Relaxed structures from a DFT study of S on C's site at the antiphase boundary on (110) in SiC (F-43m)

They can include metastable forms and reference structures, such as a clean host or a free molecule. Learned potentials proposed many of the starting structures, and made any amorphous part.

A guest at one site (C175SSi176, net moment 1 μB), relaxed in r2SCAN:
352
Lattice="6.1609 -8.7129 0 6.1609 8.7129 0 0 0 34.0665" pbc="T T T"
Si 4.618 -6.328 0.637
Si 7.702 -6.328 0.637
C 6.16 -5.241 0.612
Si 4.617 -1.966 0.638
Si 7.703 -1.966 0.638
Si 1.54 -1.971 0.652
Si 10.78 -1.971 0.652
C 3.078 -0.879 0.654
C 6.16 -0.878 0.656
C 9.241 -0.879 0.654
Si 4.619 2.387 0.652
Si 7.701 2.387 0.652
C 3.079 3.476 0.657
C 6.16 3.477 0.663
C 9.241 3.476 0.657
C 6.16 7.831 0.66
Si 6.16 -4.14 2.123
Si 6.16 -8.502 2.201
Si 3.078 -4.143 2.195
Si 9.241 -4.143 2.195
C 4.619 -3.056 2.167
C 7.701 -3.056 2.167
Si 3.079 0.215 2.19
Si 6.16 0.218 2.199
Si 9.24 0.215 2.19
C 1.54 1.296 2.173
C 4.619 1.301 2.187
C 7.701 1.301 2.187
C 10.78 1.296 2.173
Si 6.16 4.568 2.208
C 4.62 5.655 2.188
C 7.699 5.654 2.188
C 6.16 -5.247 3.64
Si 4.611 -6.332 3.694
Si 7.708 -6.332 3.694
Si 1.536 -1.973 3.719
Si 4.613 -1.952 3.688
Si 7.707 -1.952 3.688
Si 10.784 -1.973 3.719
C 3.078 -0.883 3.74
C 6.16 -0.876 3.749
C 9.242 -0.883 3.74
Si 4.624 2.383 3.723
Si 7.695 2.383 3.723
C 3.08 3.474 3.756
C 6.16 3.475 3.764
C 9.239 3.474 3.756
C 6.16 7.832 3.758
Si 6.16 -4.013 5
C 4.605 -3.041 5.206
C 7.714 -3.041 5.206
C 1.558 1.266 5.208
C 4.622 1.293 5.242
C 7.697 1.293 5.242
C 10.761 1.266 5.208
C 4.62 5.657 5.24
C 7.699 5.657 5.24
Si 6.16 -8.512 5.313
Si 3.072 -4.136 5.302
Si 9.248 -4.136 5.302
Si 3.103 0.183 5.304
Si 6.16 0.209 5.312
Si 9.216 0.183 5.304
Si 6.16 4.576 5.312
Si 1.741 2.239 6.749
Si 10.578 2.239 6.749
S 6.16 -5.201 6.778
Si 1.542 -1.991 6.779
Si 4.637 -2.009 6.782
Si 7.683 -2.009 6.782
Si 10.778 -1.991 6.779
Si 4.643 2.368 6.776
Si 7.677 2.368 6.776
C 3.088 -0.906 6.909
C 6.16 -0.896 6.9
C 9.231 -0.906 6.909
C 3.108 3.489 6.901
C 6.16 3.477 6.902
C 9.212 3.489 6.901
C 6.16 7.824 6.906
C 3.083 -0.213 8.405
C 6.16 -0.214 8.398
C 9.237 -0.213 8.405
C 3.074 4.149 8.403
C 6.16 4.149 8.399
C 9.246 4.149 8.403
C 6.16 8.509 8.396
Si 4.622 0.886 8.53
Si 7.697 0.886 8.53
Si 4.62 5.247 8.531
Si 7.699 5.247 8.531
Si 4.612 -3.446 8.601
Si 7.708 -3.446 8.601
Si 1.538 0.875 8.565
Si 10.781 0.875 8.565
C 6.16 -4.419 8.838
Si 3.072 -1.296 10.009
Si 6.16 -1.298 10
Si 9.247 -1.296 10.009
Si 3.079 3.045 9.993
Si 6.16 3.046 9.983
Si 9.24 3.045 9.993
Si 6.16 7.401 9.992
Si 6.16 -5.679 10.135
C 4.601 -2.353 10.101
C 7.719 -2.353 10.101
C 1.54 1.961 10.081
C 4.619 1.965 10.058
C 7.701 1.965 10.058
C 10.779 1.961 10.081
C 4.62 6.326 10.06
C 7.7 6.326 10.06
C 6.16 -0.202 11.548
C 3.077 4.148 11.542
C 6.16 4.146 11.535
C 9.243 4.148 11.542
C 6.16 8.501 11.545
C 6.16 -4.564 11.646
Si 4.62 -3.472 11.605
Si 7.7 -3.472 11.605
C 3.075 -0.202 11.556
C 9.245 -0.202 11.556
Si 1.54 0.875 11.599
Si 4.618 0.882 11.581
Si 7.702 0.882 11.581
Si 10.779 0.875 11.599
Si 4.619 5.235 11.577
Si 7.701 5.235 11.577
C 4.618 -2.383 13.129
C 7.701 -2.383 13.129
Si 3.079 -1.3 13.104
Si 6.16 -1.298 13.103
Si 9.241 -1.3 13.104
C 1.537 1.968 13.127
C 4.619 1.971 13.112
C 7.701 1.971 13.112
C 10.782 1.968 13.127
Si 3.077 3.055 13.099
Si 6.16 3.056 13.093
Si 9.242 3.055 13.099
C 4.619 6.323 13.111
C 7.701 6.323 13.111
Si 6.16 7.408 13.098
Si 6.16 -5.656 13.157
C 3.079 -0.208 14.644
C 6.16 -0.205 14.642
C 9.24 -0.208 14.644
Si 4.619 0.883 14.647
Si 7.7 0.883 14.647
C 3.078 4.149 14.64
C 6.16 4.148 14.636
C 9.242 4.149 14.64
Si 4.619 5.237 14.645
Si 7.7 5.237 14.645
C 6.16 8.502 14.641
C 6.16 -4.561 14.68
Si 4.62 -3.473 14.66
Si 7.699 -3.473 14.66
Si 1.539 0.879 14.655
Si 10.78 0.879 14.655
Si 6.16 -5.655 16.204
C 4.619 -2.384 16.19
C 7.7 -2.384 16.19
Si 3.079 -1.298 16.186
Si 6.16 -1.296 16.185
Si 9.24 -1.298 16.186
C 1.539 1.969 16.189
C 4.619 1.971 16.181
C 7.7 1.971 16.181
C 10.781 1.969 16.189
Si 3.078 3.058 16.183
Si 6.16 3.058 16.18
Si 9.241 3.058 16.183
C 4.619 6.326 16.181
C 7.7 6.326 16.181
Si 6.16 7.413 16.183
C 6.16 -4.562 17.739
Si 4.62 -3.474 17.723
Si 7.7 -3.474 17.723
C 3.079 -0.206 17.726
C 6.16 -0.205 17.725
C 9.24 -0.206 17.726
Si 1.539 0.881 17.721
Si 4.619 0.883 17.717
Si 7.7 0.883 17.717
Si 10.78 0.881 17.721
C 3.079 4.15 17.725
C 6.16 4.15 17.722
C 9.241 4.15 17.725
Si 4.619 5.238 17.716
Si 7.7 5.238 17.716
C 6.16 8.505 17.725
C 4.619 1.972 19.248
C 7.7 1.972 19.248
C 4.619 6.327 19.248
C 7.7 6.327 19.248
Si 6.16 -5.655 19.273
C 4.62 -2.384 19.252
C 7.7 -2.384 19.252
Si 3.079 -1.298 19.267
Si 6.16 -1.297 19.267
Si 9.24 -1.298 19.267
C 1.539 1.971 19.252
C 10.781 1.971 19.252
Si 3.079 3.058 19.266
Si 6.16 3.059 19.264
Si 9.241 3.058 19.266
Si 6.16 7.414 19.265
C 6.16 -4.56 20.82
Si 4.62 -3.474 20.781
Si 7.7 -3.474 20.781
C 3.079 -0.204 20.816
C 6.16 -0.203 20.815
C 9.24 -0.204 20.816
Si 1.539 0.882 20.78
Si 4.619 0.883 20.779
Si 7.7 0.883 20.779
Si 10.78 0.882 20.78
C 3.079 4.153 20.815
C 6.16 4.153 20.814
C 9.241 4.153 20.815
Si 4.619 5.239 20.778
Si 7.7 5.239 20.778
C 6.16 8.508 20.815
C 4.62 -2.381 22.29
C 7.7 -2.381 22.29
C 1.539 1.975 22.29
C 4.619 1.976 22.289
C 7.7 1.976 22.289
C 10.781 1.975 22.29
C 4.619 6.331 22.289
C 7.7 6.331 22.289
Si 6.16 -5.657 22.366
Si 3.079 -1.3 22.364
Si 6.16 -1.3 22.364
Si 9.24 -1.3 22.364
Si 3.079 3.056 22.364
Si 6.16 3.056 22.363
Si 9.24 3.056 22.364
Si 6.16 7.412 22.364
Si 4.62 -3.463 23.811
Si 7.7 -3.463 23.811
Si 1.539 0.893 23.811
Si 4.619 0.893 23.81
Si 7.7 0.893 23.81
Si 10.78 0.893 23.811
Si 4.619 5.249 23.811
Si 7.7 5.249 23.811
C 6.16 -4.557 23.941
C 3.079 -0.2 23.941
C 6.16 -0.199 23.94
C 9.24 -0.2 23.941
C 3.079 4.156 23.94
C 6.16 4.157 23.94
C 9.24 4.156 23.94
C 6.16 8.512 23.941
C 6.16 -5.244 25.423
C 3.079 -0.888 25.424
C 6.16 -0.887 25.424
C 9.24 -0.888 25.424
C 3.079 3.469 25.424
C 6.16 3.469 25.424
C 9.24 3.469 25.424
C 6.16 7.824 25.424
Si 4.62 -6.337 25.553
Si 7.7 -6.337 25.553
Si 1.539 -1.981 25.554
Si 4.62 -1.98 25.553
Si 7.7 -1.98 25.553
Si 10.78 -1.981 25.554
Si 4.619 2.376 25.554
Si 7.7 2.376 25.554
Si 6.16 -8.501 27
Si 3.08 -4.144 27
Si 6.16 -4.144 26.997
Si 9.24 -4.144 27
Si 3.079 0.213 27
Si 6.16 0.213 27
Si 9.24 0.213 27
Si 6.16 4.569 27.001
C 4.62 -3.063 27.074
C 7.7 -3.063 27.074
C 1.539 1.293 27.074
C 4.619 1.294 27.075
C 7.7 1.294 27.075
C 10.78 1.293 27.074
C 4.619 5.65 27.076
C 7.7 5.65 27.076
C 6.16 -5.241 28.544
C 3.079 -0.884 28.549
C 6.16 -0.883 28.549
C 9.24 -0.884 28.549
C 3.079 3.472 28.549
C 9.24 3.472 28.549
C 6.16 7.828 28.55
Si 4.62 -6.327 28.583
Si 7.7 -6.327 28.583
Si 1.539 -1.97 28.585
Si 4.619 -1.97 28.583
Si 7.7 -1.97 28.583
Si 10.78 -1.97 28.585
Si 4.619 2.387 28.585
Si 7.7 2.387 28.585
C 6.16 3.473 28.551
Si 6.16 -8.503 30.098
Si 3.08 -4.146 30.098
Si 6.16 -4.146 30.089
Si 9.24 -4.146 30.098
C 4.62 -3.059 30.112
C 7.7 -3.059 30.112
Si 3.079 0.21 30.097
Si 6.16 0.211 30.098
Si 9.24 0.21 30.097
C 1.539 1.296 30.113
C 4.619 1.298 30.116
C 7.7 1.298 30.116
C 10.78 1.296 30.113
Si 6.16 4.567 30.101
C 4.619 5.653 30.117
C 7.7 5.653 30.117
Si 4.62 -6.327 31.641
Si 7.699 -6.327 31.641
C 6.16 -5.239 31.624
Si 1.539 -1.971 31.647
Si 4.62 -1.969 31.641
Si 7.7 -1.969 31.641
Si 10.781 -1.971 31.647
C 3.079 -0.881 31.638
C 6.16 -0.88 31.639
C 9.24 -0.881 31.638
Si 4.62 2.387 31.647
Si 7.7 2.387 31.647
C 3.079 3.475 31.64
C 6.16 3.475 31.643
C 9.241 3.475 31.64
C 6.16 7.83 31.641
Si 6.16 -8.505 33.18
Si 3.08 -4.145 33.18
Si 6.16 -4.144 33.154
Si 9.24 -4.145 33.18
C 4.62 -3.057 33.173
C 7.7 -3.057 33.173
Si 3.079 0.211 33.178
Si 6.16 0.212 33.179
Si 9.24 0.211 33.178
C 1.539 1.296 33.176
C 4.619 1.299 33.183
C 7.7 1.299 33.183
C 10.78 1.296 33.176
Si 6.16 4.567 33.184
C 4.62 5.654 33.184
C 7.7 5.654 33.184

A guest at one site (C175SSi176), relaxed in r2SCAN:
352
Lattice="6.1609 -8.7129 0 6.1609 8.7129 0 0 0 34.0665" pbc="T T T"
Si 4.618 -6.313 0.656
Si 7.703 -6.313 0.655
C 6.161 -5.225 0.656
Si 1.54 -1.957 0.662
Si 4.618 -1.954 0.652
Si 7.704 -1.954 0.652
Si 10.781 -1.957 0.662
C 3.078 -0.866 0.668
C 6.161 -0.866 0.668
C 9.243 -0.866 0.668
Si 4.62 2.4 0.66
Si 7.701 2.4 0.66
C 3.08 3.489 0.669
C 6.161 3.489 0.671
C 9.241 3.489 0.669
C 6.161 7.847 0.673
Si 6.161 -8.484 2.217
Si 3.077 -4.129 2.207
Si 6.161 -4.118 2.177
Si 9.245 -4.129 2.207
C 4.617 -3.043 2.185
C 7.704 -3.043 2.184
Si 3.078 0.232 2.204
Si 6.161 0.233 2.209
Si 9.243 0.232 2.204
C 1.538 1.317 2.193
C 4.619 1.314 2.195
C 7.702 1.314 2.195
C 10.783 1.316 2.193
Si 6.161 4.582 2.215
C 4.622 5.669 2.197
C 7.7 5.669 2.197
Si 4.611 -6.315 3.718
Si 7.71 -6.315 3.718
C 6.161 -5.228 3.734
Si 1.535 -1.959 3.727
Si 10.786 -1.959 3.727
Si 4.613 -1.939 3.7
Si 7.708 -1.939 3.7
Si 4.626 2.396 3.728
Si 7.696 2.396 3.728
C 3.076 -0.866 3.755
C 6.161 -0.863 3.758
C 9.245 -0.866 3.755
C 3.082 3.489 3.767
C 6.161 3.488 3.768
C 9.24 3.489 3.767
C 6.161 7.847 3.77
Si 6.161 -3.947 5.061
C 4.594 -3.021 5.224
C 7.727 -3.021 5.224
C 1.549 1.288 5.22
C 4.623 1.305 5.242
C 7.698 1.305 5.242
C 10.772 1.288 5.22
C 4.623 5.667 5.242
C 7.698 5.667 5.242
Si 6.161 -8.498 5.325
Si 3.067 -4.121 5.311
Si 9.254 -4.121 5.311
Si 3.102 0.205 5.315
Si 6.161 0.228 5.312
Si 9.219 0.205 5.315
Si 6.161 4.586 5.315
Si 1.542 -1.989 6.78
Si 4.624 -1.982 6.779
Si 7.697 -1.982 6.779
Si 10.779 -1.989 6.78
Si 1.806 2.193 6.781
Si 10.515 2.193 6.781
Si 4.648 2.366 6.78
Si 7.674 2.366 6.78
C 3.082 -0.892 6.91
C 6.161 -0.887 6.899
C 9.239 -0.892 6.91
C 3.114 3.498 6.9
C 6.161 3.479 6.903
C 9.207 3.498 6.9
C 6.161 7.823 6.908
S 6.161 -5.268 6.952
C 3.092 -0.236 8.417
C 6.161 -0.219 8.399
C 9.23 -0.236 8.417
C 3.081 4.144 8.404
C 6.161 4.143 8.4
C 9.24 4.144 8.404
C 6.161 8.492 8.401
Si 4.622 0.88 8.528
Si 7.699 0.88 8.528
Si 4.627 5.245 8.528
Si 7.694 5.245 8.528
C 6.161 -4.501 8.575
Si 4.582 -3.432 8.554
Si 7.739 -3.432 8.554
Si 1.549 0.843 8.57
Si 10.772 0.843 8.57
Si 3.08 -1.327 10.001
Si 6.161 -1.316 9.984
Si 9.242 -1.327 10.001
Si 3.087 3.032 9.989
Si 6.161 3.035 9.979
Si 9.234 3.032 9.989
Si 6.161 7.38 9.989
Si 6.161 -5.706 10.06
C 4.618 -2.394 10.081
C 7.703 -2.394 10.081
C 1.543 1.953 10.065
C 4.621 1.954 10.056
C 7.7 1.954 10.056
C 10.778 1.953 10.065
C 4.619 6.309 10.062
C 7.702 6.309 10.062
C 3.08 -0.222 11.541
C 6.161 -0.222 11.535
C 9.241 -0.222 11.541
C 3.08 4.131 11.536
C 6.161 4.131 11.533
C 9.241 4.131 11.536
C 6.161 8.488 11.536
C 6.161 -4.582 11.566
Si 4.617 -3.493 11.587
Si 7.704 -3.493 11.587
Si 1.543 0.861 11.585
Si 4.62 0.867 11.573
Si 7.701 0.867 11.573
Si 10.778 0.861 11.585
Si 4.621 5.22 11.574
Si 7.7 5.22 11.574
Si 6.161 -5.676 13.112
C 4.621 -2.402 13.11
C 7.7 -2.402 13.11
Si 3.08 -1.317 13.092
Si 6.161 -1.315 13.09
Si 9.241 -1.317 13.092
C 1.54 1.953 13.11
C 4.621 1.954 13.104
C 7.7 1.954 13.104
C 10.782 1.953 13.11
Si 3.081 3.039 13.09
Si 6.161 3.04 13.088
Si 9.24 3.039 13.09
C 4.62 6.309 13.105
C 7.701 6.309 13.105
Si 6.161 7.394 13.091
C 6.161 -4.577 14.642
Si 4.62 -3.488 14.644
Si 7.701 -3.488 14.644
C 3.08 -0.222 14.633
C 6.161 -0.221 14.631
C 9.241 -0.222 14.633
Si 1.54 0.866 14.644
Si 4.621 0.868 14.639
Si 7.7 0.868 14.639
Si 10.781 0.866 14.644
C 3.08 4.134 14.631
C 6.161 4.134 14.63
C 9.241 4.134 14.631
Si 4.621 5.224 14.64
Si 7.7 5.224 14.64
C 6.161 8.49 14.632
Si 6.161 -5.667 16.182
C 4.62 -2.398 16.177
C 7.701 -2.398 16.177
Si 3.08 -1.31 16.177
Si 6.161 -1.31 16.175
Si 9.241 -1.31 16.177
C 1.54 1.958 16.176
C 4.62 1.958 16.174
C 7.701 1.958 16.174
C 10.781 1.958 16.176
Si 3.08 3.046 16.176
Si 6.161 3.046 16.174
Si 9.241 3.046 16.176
C 4.62 6.314 16.174
C 7.701 6.314 16.174
Si 6.161 7.402 16.176
C 6.161 -4.573 17.721
Si 4.62 -3.484 17.713
Si 7.701 -3.484 17.713
C 3.08 -0.217 17.718
C 6.161 -0.217 17.717
C 9.241 -0.217 17.718
Si 1.54 0.871 17.713
Si 4.62 0.872 17.711
Si 7.701 0.872 17.711
Si 10.781 0.871 17.713
C 3.08 4.139 17.717
C 6.161 4.139 17.716
C 9.241 4.139 17.717
Si 4.62 5.228 17.711
Si 7.701 5.228 17.711
C 6.161 8.495 17.717
C 4.62 -2.393 19.244
C 7.701 -2.393 19.244
C 1.54 1.963 19.244
C 4.62 1.963 19.243
C 7.701 1.963 19.243
C 10.781 1.963 19.244
C 4.62 6.319 19.243
C 7.701 6.319 19.243
Si 6.161 -5.663 19.263
Si 3.08 -1.306 19.261
Si 6.161 -1.306 19.261
Si 9.241 -1.306 19.261
Si 3.08 3.05 19.261
Si 6.161 3.05 19.26
Si 9.241 3.05 19.261
Si 6.161 7.406 19.261
C 6.161 -4.567 20.812
Si 4.62 -3.48 20.776
Si 7.701 -3.48 20.776
C 3.08 -0.21 20.811
C 6.161 -0.21 20.811
C 9.241 -0.21 20.811
Si 1.54 0.876 20.776
Si 4.62 0.876 20.776
Si 7.701 0.876 20.776
Si 10.781 0.876 20.776
C 3.08 4.146 20.811
C 6.161 4.146 20.811
C 9.241 4.146 20.811
Si 4.62 5.232 20.776
Si 7.701 5.232 20.776
C 6.161 8.502 20.811
C 4.62 -2.386 22.287
C 7.701 -2.386 22.287
C 1.54 1.97 22.287
C 4.62 1.97 22.287
C 7.701 1.97 22.287
C 10.781 1.97 22.287
C 4.62 6.327 22.287
C 7.701 6.327 22.287
Si 6.161 -5.661 22.363
Si 3.08 -1.305 22.362
Si 6.161 -1.304 22.362
Si 9.241 -1.305 22.362
Si 3.08 3.052 22.362
Si 6.161 3.052 22.362
Si 9.241 3.052 22.362
Si 6.161 7.408 22.362
Si 4.62 -3.465 23.811
Si 7.701 -3.465 23.811
Si 1.54 0.891 23.811
Si 4.62 0.891 23.811
Si 7.701 0.891 23.811
Si 10.781 0.891 23.811
Si 4.62 5.248 23.811
Si 7.701 5.248 23.811
C 6.161 -4.558 23.941
C 3.08 -0.202 23.94
C 6.161 -0.202 23.94
C 9.241 -0.202 23.94
C 3.08 4.154 23.94
C 6.161 4.154 23.94
C 9.241 4.154 23.94
C 6.161 8.511 23.941
C 6.161 -5.243 25.426
C 3.08 -0.887 25.426
C 6.161 -0.887 25.426
C 9.241 -0.887 25.426
C 3.08 3.469 25.426
C 6.161 3.47 25.427
C 9.241 3.469 25.426
C 6.161 7.826 25.427
Si 4.62 -6.337 25.556
Si 7.701 -6.337 25.556
Si 1.54 -1.98 25.556
Si 4.62 -1.98 25.556
Si 7.701 -1.98 25.556
Si 10.781 -1.98 25.556
Si 4.62 2.376 25.556
Si 7.701 2.376 25.556
Si 6.161 -8.497 27.005
Si 3.08 -4.141 27.005
Si 6.161 -4.141 27.004
Si 9.241 -4.141 27.005
Si 3.08 0.216 27.005
Si 6.161 0.216 27.005
Si 9.241 0.216 27.005
Si 6.161 4.572 27.005
C 4.62 -3.059 27.079
C 7.701 -3.059 27.079
C 1.54 1.297 27.08
C 4.62 1.297 27.08
C 7.701 1.297 27.08
C 10.781 1.297 27.08
C 4.62 5.654 27.08
C 7.701 5.654 27.08
Si 4.62 -6.321 28.591
Si 7.701 -6.321 28.591
C 6.161 -5.235 28.554
Si 1.54 -1.965 28.592
Si 4.62 -1.965 28.59
Si 7.701 -1.965 28.59
Si 10.781 -1.965 28.592
C 3.08 -0.878 28.556
C 6.161 -0.878 28.555
C 9.241 -0.878 28.556
Si 4.62 2.392 28.591
Si 7.701 2.392 28.591
C 3.08 3.478 28.556
C 6.161 3.478 28.556
C 9.241 3.478 28.556
C 6.161 7.834 28.557
Si 6.161 -8.496 30.107
Si 3.08 -4.139 30.106
Si 6.161 -4.139 30.104
Si 9.241 -4.139 30.106
C 4.62 -3.052 30.122
C 7.701 -3.052 30.122
Si 3.08 0.217 30.106
Si 6.161 0.218 30.106
Si 9.241 0.217 30.106
C 1.54 1.305 30.123
C 4.62 1.305 30.124
C 7.701 1.305 30.124
C 10.781 1.305 30.123
Si 6.161 4.574 30.107
C 4.62 5.661 30.124
C 7.701 5.661 30.124
C 6.161 -5.228 31.645
C 3.08 -0.871 31.649
C 6.161 -0.871 31.648
C 9.241 -0.871 31.649
C 3.08 3.485 31.65
C 9.241 3.485 31.65
Si 4.621 -6.317 31.654
Si 7.701 -6.317 31.654
Si 1.54 -1.961 31.656
Si 4.62 -1.96 31.653
Si 7.701 -1.96 31.653
Si 10.782 -1.961 31.656
Si 4.621 2.396 31.656
Si 7.701 2.396 31.656
C 6.161 3.485 31.651
C 6.161 7.841 31.651
Si 6.161 -8.492 33.193
Si 3.08 -4.134 33.192
Si 6.161 -4.133 33.181
Si 9.241 -4.134 33.192
C 4.62 -3.046 33.188
C 7.701 -3.046 33.188
Si 3.08 0.222 33.191
Si 6.161 0.222 33.19
Si 9.241 0.222 33.191
C 1.539 1.309 33.191
C 4.62 1.31 33.192
C 7.701 1.31 33.192
C 10.782 1.309 33.191
Si 6.161 4.577 33.193
C 4.621 5.666 33.194
C 7.7 5.666 33.194
